Relaxed structures from a DFT study of these cases:
- N on O's site near the interface of amorphous HfO2 on amorphous InGaZn4O7
- N on O's site with added H near the interface of amorphous HfO2 on amorphous InGaZn4O7

They can include metastable forms and reference structures, such as a clean host or a free molecule. Learned potentials proposed many of the starting structures, and made any amorphous part.

A periodic cell (Ga11HHf40In11NO156Zn44, charge +3, net moment 1 μB), relaxed in r2SCAN:
264
Lattice="11 0 0 0 11 0 0 0 26.5684" pbc="T T T"
O 4.328 8.554 0.198
O 10.916 7.141 0.631
In 1.52 2.556 0.686
O 2.804 6.455 0.802
O 9.64 9.535 0.891
Zn 0.09 10.819 0.92
O 6.705 8.91 0.974
Zn 7.326 7.071 1.121
Zn 5.813 1.79 1.408
O 1.145 4.441 1.394
O 6.141 5.545 1.359
Zn 2.744 8.391 1.419
O 5.149 10.953 1.543
O 1.749 9.982 1.581
In 7.888 10.507 1.6
O 10.769 1.606 1.844
Zn 4.447 6.063 2.046
Zn 3.287 0.062 2.09
Zn 10.115 8.065 2.163
O 7.689 1.429 2.367
O 2.587 1.906 2.386
Zn 5.422 9.114 2.537
O 5.307 3.256 2.553
O 8.841 4.098 2.636
Ga 9.238 2.332 2.691
Zn 6.87 4.309 2.7
Zn 1.691 5.617 2.705
O 8.49 7.176 2.802
O 4.093 7.782 2.971
Zn 0.906 1.72 3.424
O 7.033 9.871 3.579
O 3.381 5.365 3.674
In 3.688 3.164 3.76
O 0.309 6.328 3.9
O 3.995 10.592 3.941
O 10.251 9.09 3.975
In 9.055 5.594 4.108
Zn 5.822 0.253 4.3
Zn 8.127 8.513 4.333
O 9.961 1.84 4.41
O 7.073 4.85 4.623
O 1.649 3.222 4.699
Ga 3.538 7.047 4.73
Zn 10.198 10.909 4.72
Ga 0.42 7.942 4.844
O 2.186 8.438 4.892
O 1.26 0.341 5.004
O 5.042 2.024 5.003
Ga 2.755 10.172 5.162
Zn 0.987 4.986 5.406
Zn 6.305 3.356 5.494
O 8.248 7.116 5.682
O 5.002 7.429 5.777
O 10.069 4.737 5.872
Ga 1.347 1.929 6.002
Zn 6.453 6.145 6.016
Zn 9.496 2.868 6.083
O 2.373 6.057 6.224
O 9.048 10.595 6.219
O 6.128 10.803 6.277
O 10.945 7.686 6.605
Zn 4.676 1.139 6.73
O 7.696 2.433 6.763
Zn 5.433 9.02 6.789
O 2.904 2.05 6.934
O 5.383 4.578 6.916
O 3.578 10.255 6.874
Ga 7.672 0.538 6.959
O 0.035 2.159 7.252
In 9.414 6.32 7.3
Zn 9.78 9.231 7.268
Zn 3.713 5.347 7.474
O 0.545 10.155 7.732
H 2.557 1.631 7.772
Zn 1.546 7.202 7.8
O 7.715 5.416 8.098
In 6.584 3.627 8.433
O 6.193 8.311 8.446
O 5.199 1.977 8.485
N 1.275 9.294 8.505
Ga 2.845 10.373 8.574
O 10.961 5.746 8.675
O 7.601 0.258 8.757
Zn 0.721 3.969 8.8
O 3.284 6.972 8.795
O 9.243 8.278 8.834
Ga 0.222 1.152 8.917
O 2.634 4.252 8.935
O 2.107 1.013 9.102
Zn 3.505 2.599 9.329
In 6.837 6.486 9.646
Zn 5.782 0.624 9.718
Zn 4.593 8.263 9.724
O 10.778 2.69 9.818
O 4.229 10.242 9.786
In 7.63 9.388 9.862
O 10.145 0.086 9.962
O 5.372 4.948 10.065
In 10.819 9.131 10.28
Zn 8.394 1.351 10.397
O 7.422 3.124 10.413
Ga 10.412 6.048 10.446
In 3.331 5.626 10.486
O 8.578 6.168 10.875
O 0.624 7.337 10.9
O 6.326 8.04 10.972
O 4.113 2.103 11.094
O 6.97 0.079 11.159
Zn 5.677 3.408 11.429
O 9.046 9.051 11.515
Zn 8.585 4.295 11.585
O 10.621 4.637 11.644
O 3.809 7.437 11.558
In 3.503 0.021 11.697
Zn 10.891 2.637 11.733
O 1.634 10.019 11.763
Zn 2.055 8.145 12.075
O 2.512 4.741 12.195
O 9.195 1.631 12.29
Zn 9.439 10.729 12.355
Zn 2.819 2.736 12.474
Zn 8.374 7.47 12.524
Ga 5.255 8.018 12.655
O 4.893 9.831 12.712
O 1.1 1.88 12.98
Zn 6.546 10.847 13.043
Zn 0.669 5.465 13.105
O 5.222 4.018 13.22
O 6.646 7.023 13.407
O 3.788 1 13.529
O 8.29 4.123 13.493
O 1.516 7.177 13.634
Zn 1.107 10.936 13.724
O 9.629 6.685 13.833
O 6.645 1.665 13.858
Ga 8.382 2.314 13.902
Zn 3.583 4.997 13.868
Zn 6.604 5.106 13.937
O 10.314 9.99 13.906
Zn 10.822 8.122 14.319
O 7.324 9.57 14.294
O 2.998 3.186 14.462
O 10.998 4.293 14.609
O 4.604 8.105 14.613
Zn 4.171 10.279 14.672
Hf 4.894 2.25 14.759
O 2.274 9.735 14.807
Hf 1.165 2.698 15.044
O 9.427 1.526 15.194
Hf 9.335 5.277 15.318
Hf 2.642 7.717 15.344
O 3.081 5.758 15.548
Hf 6.624 7.834 15.545
Hf 8.869 10.288 15.46
O 1.062 0.845 15.621
O 7.321 5.883 15.606
O 4.838 0.667 16.039
O 5.095 3.787 16.088
O 0.719 7.848 16.085
O 8.235 3.74 16.166
O 8.566 8.311 16.154
O 7.637 0.422 16.594
O 10.389 9.931 16.691
O 1.848 3.316 16.846
Hf 1.435 10.242 16.886
O 5.433 6.551 17.018
O 5.935 9.088 16.995
O 9.859 5.973 17.103
O 3.026 8.756 17.08
Hf 8.789 2.087 17.218
Hf 3.376 4.666 17.267
Hf 6.629 4.697 17.37
Hf 10.26 7.943 17.524
Hf 5.899 0.044 17.7
O 1.995 0.671 18.114
O 10.26 3.477 18.07
Hf 4.53 7.898 18.182
O 10.162 0.978 18.31
O 7.27 2.829 18.306
Hf 0.917 2.262 18.522
O 4.922 4.272 18.548
O 3.025 6.277 18.473
O 0.642 9.186 18.604
O 7.714 5.804 18.722
O 8.89 8.613 18.968
O 4.738 9.862 18.965
O 7.458 0.221 19.071
O 5.128 1.478 19.232
O 2.323 3.815 19.218
Hf 9.589 5.096 19.184
O 0.216 6.669 19.266
Hf 9.313 10.596 19.597
O 5.62 7.395 19.875
Hf 4.191 3.219 20.126
Hf 1.792 5.611 20.203
Hf 7.189 1.973 20.326
Hf 7.672 7.66 20.301
O 8.643 3.6 20.385
O 0.595 1.958 20.494
Hf 1.106 8.793 20.463
O 2.416 10.3 20.648
Hf 4.375 10.955 20.573
O 10.918 4.629 20.792
O 8.954 1.099 20.879
O 2.642 7.478 20.896
O 8.928 6.338 20.972
O 10.842 10.3 21.028
O 5.907 3.413 21.122
O 3.333 1.659 21.151
O 3.486 4.848 21.334
O 8.32 9.486 21.306
O 6.155 0.505 21.475
Hf 9.996 2.722 21.561
Hf 4.69 7.33 21.738
Hf 1.581 0.756 21.854
O 4.735 9.397 21.882
O 10.94 7.859 22.065
O 6.723 7.92 22.192
O 1.353 5.765 22.447
Hf 10.143 5.861 22.521
O 7.82 2.499 22.716
O 5.727 5.851 22.726
Hf 6.613 9.976 22.702
O 1.566 2.974 22.802
Hf 9.92 9.828 22.878
O 10.805 1.03 22.989
Hf 6.488 4.018 23.006
O 1.456 9.628 23
O 10.226 3.873 23.239
Hf 2.783 4.396 23.237
Hf 1.576 7.603 23.432
O 8.25 5.442 23.51
O 3.623 7.374 23.473
O 4.573 3.379 23.604
O 8.282 10.828 23.584
O 2.539 0.793 23.7
O 8.858 8.206 23.799
Hf 7.081 7.042 24.137
O 5.694 0.55 24.262
Hf 0.371 2.423 24.472
O 6.076 8.868 24.538
Hf 7.711 1.446 24.644
O 10.955 6.699 24.551
Hf 4.073 1.76 24.821
O 10.716 9.726 24.833
Zn 9.028 4.11 24.942
O 2.446 5.641 24.886
O 7.09 3.513 25.019
Hf 1.813 10.364 24.951
O 9.47 2.045 25.193
O 2.322 2.951 25.316
O 5.567 6.093 25.329
O 2.077 8.359 25.302
Hf 3.863 7.095 25.523
O 10.896 4.098 25.718
Hf 9.821 8.105 25.661
O 3.615 10.965 25.84
O 8.173 6.991 25.948
O 0.861 0.898 25.993
Hf 5.519 10.116 26.087
O 7.21 0.358 26.339
Zn 5.817 4.359 26.302
Hf 0.963 5.669 26.312
O 4.943 2.601 26.413

A periodic cell (Ga11HHf40In11NO156Zn44, charge +3, net moment 1 μB), relaxed in r2SCAN:
264
Lattice="11 0 0 0 11 0 0 0 26.5684" pbc="T T T"
O 4.363 8.557 0.217
O 10.939 7.123 0.611
In 1.447 2.502 0.811
O 2.827 6.452 0.829
O 6.771 8.909 0.941
O 9.681 9.518 0.853
Zn 0.159 10.76 1
Zn 7.361 7.051 1.101
O 6.204 5.501 1.344
Zn 5.882 1.766 1.427
O 1.107 4.434 1.435
Zn 2.813 8.38 1.474
In 7.94 10.499 1.586
O 5.156 10.939 1.567
O 1.815 9.965 1.661
O 10.844 1.533 1.98
Zn 4.487 5.998 1.982
Zn 10.111 8.036 2.125
Zn 3.32 0.077 2.175
O 7.772 1.393 2.391
O 2.579 1.917 2.522
Zn 5.498 9.078 2.485
O 5.396 3.209 2.612
O 8.903 4.062 2.683
Zn 6.937 4.308 2.713
Zn 1.705 5.627 2.705
Ga 9.302 2.301 2.756
O 8.511 7.147 2.795
O 4.226 7.72 2.937
Zn 0.971 1.708 3.645
O 3.412 5.301 3.61
O 7.037 9.855 3.591
In 3.753 3.151 3.804
O 0.309 6.233 3.94
O 10.272 9.073 3.945
O 3.977 10.6 4.034
In 9.133 5.577 4.132
Zn 8.152 8.499 4.316
Zn 5.809 0.167 4.374
O 10.043 1.835 4.484
O 7.15 4.869 4.649
Ga 3.649 6.969 4.65
O 2.194 8.309 4.603
Zn 10.213 10.881 4.734
Ga 0.419 7.887 4.794
O 5.094 2.016 5.037
O 1.276 0.239 5.137
O 1.887 3.074 5.088
Ga 2.727 9.992 5.148
Zn 6.394 3.352 5.463
Zn 1.078 4.912 5.5
O 8.428 7.129 5.664
O 5.114 7.366 5.704
O 10.156 4.719 5.936
Zn 9.573 2.859 6.14
O 2.507 6.083 6.121
Zn 6.551 6.115 6.101
O 8.924 10.54 6.122
Ga 1.531 1.7 6.31
O 5.976 10.796 6.399
O 0.135 7.808 6.629
O 7.734 2.413 6.749
Zn 4.749 1.331 6.776
Zn 5.329 8.934 6.807
Ga 7.615 0.516 6.949
O 5.33 4.489 6.862
O 3.259 9.455 6.898
Zn 9.771 9.237 7.173
In 9.487 6.361 7.333
O 2.907 1.201 7.433
O 0.121 2.197 7.385
Zn 2.042 7.652 7.364
Zn 3.701 5.298 7.479
O 0.329 10.45 7.824
O 7.595 5.55 7.962
In 6.575 3.711 8.425
Ga 2.79 10.564 8.404
O 5.217 2.09 8.507
O 6.164 8.355 8.462
N 1.108 9.625 8.614
Zn 0.55 3.843 8.744
O 3.309 6.996 8.73
O 9.167 8.276 8.724
O 7.635 0.293 8.756
O 10.728 5.562 8.766
O 2.5 4.19 8.853
Ga 10.944 1.118 9.026
Zn 3.36 2.507 9.205
Zn 5.764 0.667 9.638
In 6.776 6.533 9.635
O 4.155 10.345 9.649
O 1.741 0.942 9.718
Zn 4.527 8.336 9.714
O 10.398 2.676 9.839
In 7.554 9.43 9.877
O 5.27 5.02 9.994
O 10.033 0.004 10.199
In 10.647 8.969 10.157
O 7.327 3.219 10.421
In 3.198 5.67 10.412
H 1.554 0.398 10.531
Zn 8.286 1.462 10.459
Ga 10.349 5.974 10.502
O 8.497 6.162 10.879
O 0.576 7.295 10.905
O 4.023 2.161 11.021
O 6.238 8.072 10.97
O 6.861 0.134 11.132
Zn 5.543 3.494 11.358
O 3.724 7.494 11.508
O 8.941 8.993 11.491
Zn 8.491 4.319 11.641
In 3.652 0.068 11.676
O 10.558 4.628 11.737
Zn 10.786 2.658 11.752
O 1.737 10.166 11.811
Zn 1.987 8.247 12.048
O 2.471 4.78 12.155
Zn 9.539 10.736 12.217
O 9.107 1.649 12.32
Zn 2.756 2.764 12.434
Zn 8.309 7.465 12.552
Ga 5.186 8.007 12.644
O 4.911 9.835 12.738
O 1.044 1.942 12.969
Zn 6.571 10.857 13.037
Zn 0.648 5.52 13.127
O 5.189 4.033 13.192
O 6.573 7.005 13.406
O 3.783 1.033 13.515
O 8.259 4.15 13.55
O 1.498 7.248 13.615
Zn 1.142 10.972 13.702
Zn 3.556 5.023 13.822
O 10.315 10.028 13.827
O 6.628 1.665 13.885
Ga 8.354 2.336 13.93
O 9.597 6.717 13.851
Zn 6.557 5.096 13.983
Zn 10.799 8.168 14.299
O 7.318 9.554 14.259
O 2.971 3.216 14.436
O 10.992 4.357 14.648
O 4.562 8.122 14.615
Hf 4.874 2.27 14.742
Zn 4.156 10.297 14.679
O 2.261 9.761 14.848
Hf 1.143 2.739 15.034
O 9.432 1.564 15.204
Hf 9.328 5.317 15.356
Hf 2.598 7.739 15.364
Hf 8.855 10.333 15.381
O 3.07 5.779 15.51
Hf 6.589 7.85 15.526
O 1.074 0.881 15.597
O 7.314 5.91 15.622
O 4.819 0.698 16.04
O 5.104 3.825 16.055
O 0.676 7.826 16.08
O 8.539 8.353 16.138
O 8.248 3.771 16.204
O 7.624 0.442 16.546
O 10.385 9.961 16.572
O 1.841 3.35 16.842
Hf 1.413 10.307 16.885
O 5.415 6.568 17.014
O 5.89 9.114 16.951
O 2.959 8.774 17.13
Hf 8.785 2.088 17.23
Hf 3.389 4.675 17.221
O 9.842 6.017 17.165
Hf 6.628 4.71 17.382
Hf 10.191 8.019 17.476
Hf 5.908 0.063 17.679
O 2.009 0.73 18.097
O 10.26 3.498 18.087
Hf 4.511 7.915 18.177
O 10.191 0.995 18.286
O 7.263 2.842 18.312
O 3.021 6.271 18.417
Hf 0.929 2.309 18.536
O 4.916 4.26 18.529
O 0.448 9.356 18.609
O 7.689 5.804 18.753
O 8.821 8.639 18.935
O 7.508 0.257 19.022
O 4.778 9.866 18.956
O 5.126 1.479 19.224
O 2.337 3.818 19.234
Hf 9.569 5.107 19.204
O 0.303 6.829 19.344
Hf 9.369 10.595 19.57
O 5.625 7.407 19.856
Hf 4.202 3.21 20.112
Hf 1.835 5.655 20.164
Hf 7.205 1.962 20.32
Hf 7.667 7.676 20.301
O 8.649 3.609 20.386
Hf 1.072 8.748 20.391
O 0.635 1.98 20.523
O 2.405 10.288 20.553
Hf 4.366 10.941 20.554
O 10.944 4.66 20.761
O 2.699 7.534 20.782
O 8.982 1.092 20.859
O 8.969 6.376 20.955
O 10.874 10.305 21.047
O 5.91 3.393 21.124
O 3.341 1.642 21.177
O 3.579 4.968 21.251
O 8.339 9.488 21.296
O 6.164 0.487 21.446
Hf 10.008 2.712 21.57
Hf 4.69 7.33 21.704
Hf 1.595 0.693 21.83
O 4.7 9.404 21.897
O 10.943 7.938 22.088
O 6.708 7.945 22.184
O 1.39 5.87 22.392
Hf 10.198 5.863 22.492
O 7.855 2.489 22.695
O 5.747 5.849 22.711
Hf 6.568 10 22.728
Hf 9.867 9.833 22.837
O 10.842 1.095 22.948
O 1.724 3.193 22.945
Hf 6.539 4.021 22.988
O 1.651 9.68 22.984
O 10.289 3.892 23.21
Hf 2.947 4.613 23.188
O 3.585 7.234 23.431
Hf 1.561 7.686 23.441
O 8.274 5.443 23.469
O 4.622 3.425 23.646
O 8.264 10.825 23.589
O 2.397 0.943 23.768
O 8.838 8.211 23.793
Hf 7.09 7.032 24.114
O 5.701 0.538 24.255
Hf 0.514 2.421 24.468
O 10.983 6.684 24.537
O 6.031 8.842 24.541
Hf 7.748 1.461 24.656
O 10.782 9.645 24.727
Hf 4.059 1.829 24.86
Zn 9.1 4.086 24.893
O 7.155 3.525 24.994
O 2.498 5.597 24.958
Hf 1.837 10.393 24.965
O 9.532 2.032 25.123
O 5.577 6.094 25.326
O 2.138 8.375 25.297
Hf 3.876 7.108 25.526
O 2.372 2.87 25.561
Hf 9.841 8.081 25.63
O 10.938 4.063 25.712
O 3.641 10.97 25.803
O 8.197 6.961 25.924
O 0.829 0.836 26.041
Hf 5.533 10.132 26.074
Zn 5.882 4.355 26.273
Hf 0.987 5.624 26.326
O 7.224 0.378 26.352
O 5.057 2.577 26.414

A periodic cell (Ga11HHf40In11NO156Zn44, charge +3, net moment 1 μB), relaxed in r2SCAN:
264
Lattice="11 0 0 0 11 0 0 0 26.5684" pbc="T T T"
O 4.348 8.557 0.238
O 10.938 7.124 0.616
In 1.427 2.499 0.811
O 2.818 6.451 0.858
O 6.762 8.9 0.937
O 9.679 9.508 0.869
Zn 0.158 10.749 1.004
Zn 7.367 7.046 1.105
O 6.193 5.509 1.347
Zn 5.872 1.76 1.41
O 1.1 4.43 1.446
Zn 2.798 8.375 1.488
In 7.934 10.487 1.585
O 5.156 10.932 1.566
O 1.8 9.954 1.708
O 10.821 1.522 1.978
Zn 4.487 6.004 2.019
Zn 10.137 8.029 2.148
Zn 3.32 0.075 2.159
O 7.742 1.373 2.421
O 2.577 1.903 2.503
Zn 5.49 9.064 2.485
O 5.358 3.222 2.562
O 8.892 4.037 2.675
Zn 6.924 4.285 2.691
Zn 1.716 5.626 2.706
Ga 9.283 2.275 2.78
O 8.524 7.131 2.79
O 4.21 7.721 2.981
Zn 0.961 1.684 3.622
O 7.05 9.827 3.582
O 3.404 5.302 3.66
In 3.759 3.129 3.802
O 0.319 6.221 3.956
O 10.288 9.018 3.981
O 4.008 10.607 4.022
In 9.12 5.557 4.121
Zn 5.854 0.193 4.329
Zn 8.179 8.484 4.316
O 10.032 1.803 4.497
O 7.132 4.85 4.614
Ga 3.613 6.959 4.695
O 2.205 8.308 4.715
Zn 10.227 10.839 4.75
Ga 0.437 7.85 4.866
O 5.153 2.018 5.01
O 1.878 3.035 5.029
O 1.256 0.202 5.093
Ga 2.739 10.024 5.112
Zn 6.458 3.327 5.476
Zn 1.046 4.833 5.455
O 8.33 7.099 5.665
O 5.053 7.322 5.795
O 10.12 4.711 5.935
Zn 6.533 6.077 6.068
Zn 9.62 2.828 6.175
O 2.401 6 6.2
O 8.984 10.503 6.17
Ga 1.55 1.668 6.275
O 6.074 10.789 6.346
O 0.043 7.746 6.673
Zn 5.595 8.927 6.746
Zn 4.848 1.328 6.767
O 7.77 2.403 6.771
O 5.379 4.481 6.873
O 3.462 9.504 6.881
Ga 7.683 0.51 6.966
H 3.213 8.582 7.062
O 2.997 1.031 7.165
In 9.429 6.368 7.322
Zn 9.836 9.285 7.322
O 0.208 2.224 7.391
Zn 3.754 5.318 7.444
Zn 1.494 6.96 7.836
O 0.417 10.458 7.848
O 7.647 5.5 8.014
O 5.216 2.048 8.534
In 6.575 3.685 8.463
O 6.21 8.319 8.466
Ga 2.821 10.689 8.485
N 1.214 9.629 8.611
Zn 0.651 3.874 8.707
O 10.96 5.712 8.668
O 3.252 6.984 8.731
O 7.638 0.272 8.764
O 2.589 4.219 8.848
O 9.274 8.284 8.838
Ga 0.202 1.17 9.146
Zn 3.38 2.512 9.273
O 2.016 1.054 9.628
In 6.82 6.54 9.648
Zn 5.782 0.646 9.733
Zn 4.562 8.354 9.702
O 4.203 10.329 9.674
O 10.556 2.751 9.841
In 7.676 9.423 9.897
O 5.346 5.012 10.011
O 10.096 0.108 10.195
In 10.872 9.139 10.348
Zn 8.369 1.452 10.409
O 7.389 3.204 10.426
In 3.292 5.633 10.427
Ga 10.416 6.048 10.449
O 8.57 6.182 10.841
O 0.688 7.298 10.839
O 6.331 8.103 10.978
O 4.109 2.19 11.074
O 6.984 0.122 11.158
Zn 5.625 3.464 11.409
O 3.809 7.461 11.481
O 9.057 9.025 11.533
In 3.366 0.112 11.594
Zn 8.556 4.342 11.621
O 10.594 4.684 11.69
Zn 10.836 2.703 11.762
O 1.575 9.985 11.824
Zn 2.08 8.128 12.078
O 2.485 4.795 12.162
O 9.14 1.722 12.313
Zn 9.467 10.803 12.257
Zn 2.789 2.791 12.443
Zn 8.331 7.49 12.532
Ga 5.222 8.083 12.618
O 4.793 9.888 12.61
O 1.07 1.932 12.972
Zn 6.454 10.892 13.007
Zn 0.631 5.526 13.132
O 5.185 4.072 13.206
O 6.586 7.056 13.4
O 3.728 1.038 13.485
O 8.254 4.185 13.528
O 1.481 7.227 13.651
Zn 1.068 10.972 13.722
O 6.594 1.705 13.845
Zn 3.553 5.053 13.838
O 9.602 6.731 13.847
Ga 8.327 2.366 13.906
O 10.256 10.057 13.861
Zn 6.557 5.142 13.959
Zn 10.786 8.198 14.294
O 7.223 9.609 14.267
O 2.962 3.241 14.445
O 10.966 4.348 14.635
O 4.538 8.178 14.581
Zn 4.105 10.326 14.603
Hf 4.842 2.275 14.735
O 2.219 9.782 14.848
Hf 1.135 2.75 15.033
O 9.376 1.574 15.192
Hf 9.307 5.333 15.347
Hf 2.59 7.768 15.377
Hf 8.79 10.356 15.381
O 3.059 5.806 15.526
Hf 6.554 7.874 15.519
O 1.018 0.899 15.609
O 7.293 5.931 15.614
O 4.788 0.702 16.019
O 5.08 3.817 16.066
O 0.658 7.904 16.087
O 8.502 8.369 16.113
O 8.224 3.792 16.197
O 7.578 0.476 16.55
O 10.312 10.001 16.601
O 1.826 3.358 16.843
Hf 1.36 10.312 16.881
O 5.386 6.582 17.004
O 5.869 9.123 16.962
O 9.831 6.041 17.148
O 2.937 8.787 17.14
Hf 8.762 2.106 17.218
Hf 3.373 4.684 17.226
Hf 6.606 4.722 17.373
Hf 10.146 8.045 17.465
Hf 5.87 0.077 17.672
O 1.97 0.73 18.095
O 10.246 3.522 18.076
Hf 4.491 7.925 18.183
O 10.157 1.026 18.299
O 7.243 2.854 18.306
O 3.003 6.28 18.427
Hf 0.904 2.318 18.535
O 4.901 4.276 18.536
O 0.406 9.367 18.613
O 7.676 5.811 18.743
O 8.787 8.643 18.93
O 7.478 0.254 19.022
O 4.752 9.874 18.96
O 5.101 1.487 19.223
O 2.32 3.825 19.237
Hf 9.553 5.117 19.201
O 0.288 6.835 19.354
Hf 9.345 10.601 19.564
O 5.605 7.411 19.86
Hf 4.184 3.219 20.115
Hf 1.819 5.661 20.17
Hf 7.185 1.964 20.308
Hf 7.647 7.683 20.306
O 8.632 3.612 20.379
Hf 1.046 8.749 20.389
O 0.612 1.988 20.526
O 2.382 10.291 20.548
Hf 4.345 10.946 20.557
O 10.922 4.666 20.766
O 2.676 7.541 20.794
O 8.956 1.092 20.859
O 8.948 6.38 20.955
O 10.852 10.308 21.047
O 5.895 3.393 21.126
O 3.319 1.648 21.175
O 3.568 4.979 21.254
O 8.322 9.489 21.297
O 6.144 0.492 21.447
Hf 9.981 2.714 21.572
Hf 4.672 7.333 21.708
Hf 1.572 0.694 21.822
O 4.677 9.409 21.903
O 10.923 7.939 22.091
O 6.688 7.953 22.19
O 1.374 5.872 22.4
Hf 10.184 5.864 22.488
O 7.849 2.494 22.701
O 5.735 5.851 22.712
Hf 6.545 10.009 22.733
Hf 9.846 9.833 22.838
O 10.827 1.099 22.95
O 1.721 3.208 22.959
Hf 6.529 4.024 22.988
O 1.637 9.681 22.979
O 10.278 3.892 23.213
Hf 2.943 4.628 23.196
O 3.567 7.217 23.436
Hf 1.544 7.69 23.44
O 8.263 5.445 23.466
O 4.613 3.427 23.647
O 8.246 10.827 23.593
O 2.38 0.945 23.762
O 8.821 8.214 23.801
Hf 7.077 7.033 24.116
O 5.688 0.532 24.256
Hf 0.505 2.425 24.465
O 10.976 6.685 24.543
O 6.004 8.835 24.548
Hf 7.737 1.466 24.66
O 10.772 9.639 24.727
Hf 4.043 1.83 24.853
Zn 9.09 4.089 24.895
O 7.146 3.532 24.996
O 2.498 5.591 24.983
Hf 1.824 10.395 24.956
O 9.521 2.031 25.125
O 5.565 6.095 25.328
O 2.135 8.379 25.295
Hf 3.866 7.111 25.535
O 2.36 2.861 25.565
Hf 9.833 8.076 25.636
O 10.928 4.061 25.719
O 3.626 10.968 25.804
O 8.192 6.951 25.924
O 0.818 0.827 26.045
Hf 5.52 10.13 26.077
Zn 5.866 4.358 26.275
Hf 0.978 5.619 26.335
O 7.212 0.38 26.359
O 5.056 2.572 26.396
